Relaxed point defects in K3NaSn2Se (Fd-3m)

Each is one defect in a periodic cell, named by the atoms that it adds and removes. Nearby atoms may have rearranged, and its site needn't be the most stable one. Unless it was free, the lattice is the bulk crystal's, which may come from another functional.

One Se vacancy (K36Na12Se11Sn24), relaxed in r2SCAN+rVV10:
83
Lattice="8.0654 0 8.0654 -8.0654 -8.0654 0 16.1308 -16.1308 -16.1308" pbc="T T T"
K 14.12 -18.156 -14.934
K 6.854 -22.188 -14.123
K 10.1 -18.925 -14.099
Se 8.067 -20.187 -12.121
Na 12.11 -16.133 -12.102
Sn 15.182 -17.101 -11.179
Sn 13.064 -19.212 -11.147
K 10.1 -22.164 -10.86
K 14.12 -22.999 -10.091
K 2.806 -18.151 -10.086
K 9.278 -18.156 -10.091
K 18.93 -18.161 -10.096
K 6.03 -14.909 -10.073
K 14.122 -13.323 -10.08
K 10.077 -14.12 -9.295
Sn 15.182 -19.245 -9.036
Sn 13.076 -17.098 -9.032
Sn 7.109 -11.144 -9.027
Na 12.11 -20.167 -8.067
Na 16.152 -16.152 -8.087
Se 8.059 -16.138 -8.073
Na 4.033 -12.098 -8.065
Se 12.095 -12.102 -8.071
Na 8.065 -8.065 -8.065
Sn 3.073 -15.174 -7.108
Sn 19.258 -15.187 -7.122
Sn 17.102 -13.077 -7.126
K 6.03 -18.138 -6.844
K 10.077 -17.36 -6.055
K 6.848 -14.116 -6.051
K 13.319 -14.129 -6.063
K 10.082 -10.88 -6.051
K 14.122 -18.145 -5.258
K 6.049 -10.08 -5.251
Sn 17.102 -15.192 -5.012
Sn 3.077 -13.054 -4.989
Sn 19.215 -13.07 -5.005
Sn 9.022 -7.104 -4.987
Se 12.095 -16.137 -4.037
Na -0.001 -12.083 -4.017
Se 8.065 -12.098 -4.033
Na 16.131 -12.113 -4.048
Se 4.035 -8.059 -4.028
Na 12.098 -8.065 -4.033
Sn 7.109 -17.093 -3.079
Sn -3.084 -11.126 -3.06
Sn 13.054 -11.142 -3.076
Sn -0.972 -9.005 -3.053
K 10.082 -14.116 -2.815
K 2.009 -6.051 -2.808
K 6.049 -13.316 -2.015
K 2.812 -10.068 -2.002
K 9.282 -10.08 -2.014
K 6.054 -6.836 -2.011
K 10.1 -6.058 -1.222
Sn 13.058 -9.023 -0.957
Sn -0.972 -11.119 -0.939
Sn -3.127 -9.009 -0.944
Se 4.035 -12.094 0.006
Se 8.072 -8.058 0.008
Na -0.021 -8.044 0.022
Se -4.033 -4.033 0
Na 4.021 -4.029 0.002
Sn 9.022 -13.052 0.962
Sn 3.055 -7.099 0.967
Sn 0.949 -4.951 0.971
K 6.054 -10.076 1.229
K 2.009 -10.873 2.014
K 10.1 -9.287 2.007
K -2.799 -6.035 2.031
K 6.853 -6.04 2.025
K 13.325 -6.045 2.021
K 2.011 -1.197 2.025
K 6.031 -2.032 2.794
Sn 0.949 -7.095 3.114
Sn 3.067 -4.984 3.081
Na 4.021 -8.063 4.036
Na 0 -4.033 4.033
Se 4.033 0 4.033
Se 8.063 -4.009 4.056
K 6.031 -5.271 6.034
K 9.276 -2.008 6.058
K 2.011 -6.04 6.869
